Relaxed structures: P63/mmc Ru(10-10) on P-6m2 TaN(10-10)

3 cells of Ru(10-10) on 4 of TaN(10-10), with [0001] along [1-213]; the film is strained by +1.6% and −3.8% in the plane and +0.9% along its normal. The learned potential PET-MAD placed the film on the substrate, for up to three pairs of terminations. DFT then relaxed up to 6 Å on each side of the interface, with the rest of the substrate held and the rest of the film rigid, and the same atoms of each slab alone.

The interface (N20Ru30Ta20), relaxed in r2SCAN+rVV10:
70
Lattice="2.8808 2.9305 0 -5.7615 5.861 0 0 0 35.84" pbc="T T F"
Ta 0.001 0.002 6.591
Ta -2.88 2.932 6.591
Ta 0.001 2.932 6.591
Ta -2.88 5.863 6.591
N -1.442 1.467 7.425
N 1.439 1.467 7.425
N -4.322 4.397 7.425
N -1.442 4.397 7.425
Ta 0.002 1.466 9.109
Ta -2.879 4.396 9.109
Ta 0.002 4.396 9.109
Ta -2.879 7.327 9.109
N -1.443 2.929 9.96
N 1.438 2.929 9.96
N -4.324 5.86 9.96
N -1.443 5.86 9.96
Ta 0 0 11.643
Ta -2.881 2.93 11.643
Ta 0 2.93 11.643
Ta -2.881 5.861 11.643
N -1.44 1.465 12.489
N 1.44 1.465 12.489
N -4.321 4.396 12.489
N -1.44 4.396 12.489
Ta 0 1.465 14.188
Ta -2.881 4.396 14.182
Ta 0 4.392 14.185
Ta -2.88 7.33 14.185
N -1.441 2.932 15.026
N 1.44 2.93 15.027
N -4.32 5.86 15.026
N -1.44 5.861 15.031
Ta -2.88 5.867 16.741
Ta 0 5.854 16.74
Ta 0 2.934 16.752
Ta -2.881 8.788 16.752
N -1.426 1.499 17.415
N -4.279 4.391 17.427
N -1.483 4.4 17.423
N -4.334 7.291 17.416
Ru -2.868 4.383 19.145
Ru -0.985 2.353 19.27
Ru -4.76 6.42 19.264
Ru 1.45 2.919 20.03
Ru -0.509 4.856 20.032
Ru -2.352 6.847 20.032
Ru 0.011 1.454 21.549
Ru -1.926 3.416 21.556
Ru -3.815 5.357 21.557
Ru 0.477 3.898 22.303
Ru -1.431 5.852 22.309
Ru -3.337 7.803 22.304
Ru -0.953 2.431 23.895
Ru -2.87 4.386 23.899
Ru -4.788 6.34 23.895
Ru 1.45 2.921 24.679
Ru -0.47 4.875 24.679
Ru -2.391 6.828 24.679
Ru 0.012 1.453 26.262
Ru -1.909 3.407 26.262
Ru -3.829 5.361 26.262
Ru 0.493 3.895 27.04
Ru -1.428 5.848 27.04
Ru -3.348 7.802 27.04
Ru -0.948 2.431 28.579
Ru -2.869 4.384 28.579
Ru -4.789 6.338 28.579
Ru 1.453 2.916 29.274
Ru -0.468 4.87 29.274
Ru -2.389 6.824 29.274

The strained slab of P63/mmc Ru(10-10) alone (Ru30), relaxed in r2SCAN+rVV10:
30
Lattice="2.8808 2.9305 0 -5.7615 5.861 0 0 0 23.04" pbc="T T F"
Ru -0.95 2.433 6.485
Ru -2.87 4.387 6.485
Ru -4.791 6.341 6.485
Ru 1.451 2.922 7.231
Ru -0.47 4.876 7.231
Ru -2.39 6.829 7.231
Ru 0.011 1.456 8.761
Ru -1.91 3.41 8.761
Ru -3.83 5.364 8.761
Ru 0.49 3.899 9.553
Ru -1.43 5.852 9.553
Ru -3.35 7.806 9.553
Ru -0.95 2.434 11.121
Ru -2.871 4.387 11.121
Ru -4.791 6.341 11.121
Ru 1.45 2.923 11.906
Ru -0.47 4.876 11.906
Ru -2.391 6.83 11.906
Ru 0.012 1.455 13.489
Ru -1.909 3.409 13.489
Ru -3.829 5.362 13.489
Ru 0.493 3.896 14.267
Ru -1.428 5.85 14.267
Ru -3.348 7.803 14.267
Ru -0.948 2.432 15.806
Ru -2.869 4.386 15.806
Ru -4.789 6.34 15.806
Ru 1.453 2.918 16.501
Ru -0.468 4.872 16.501
Ru -2.389 6.825 16.501
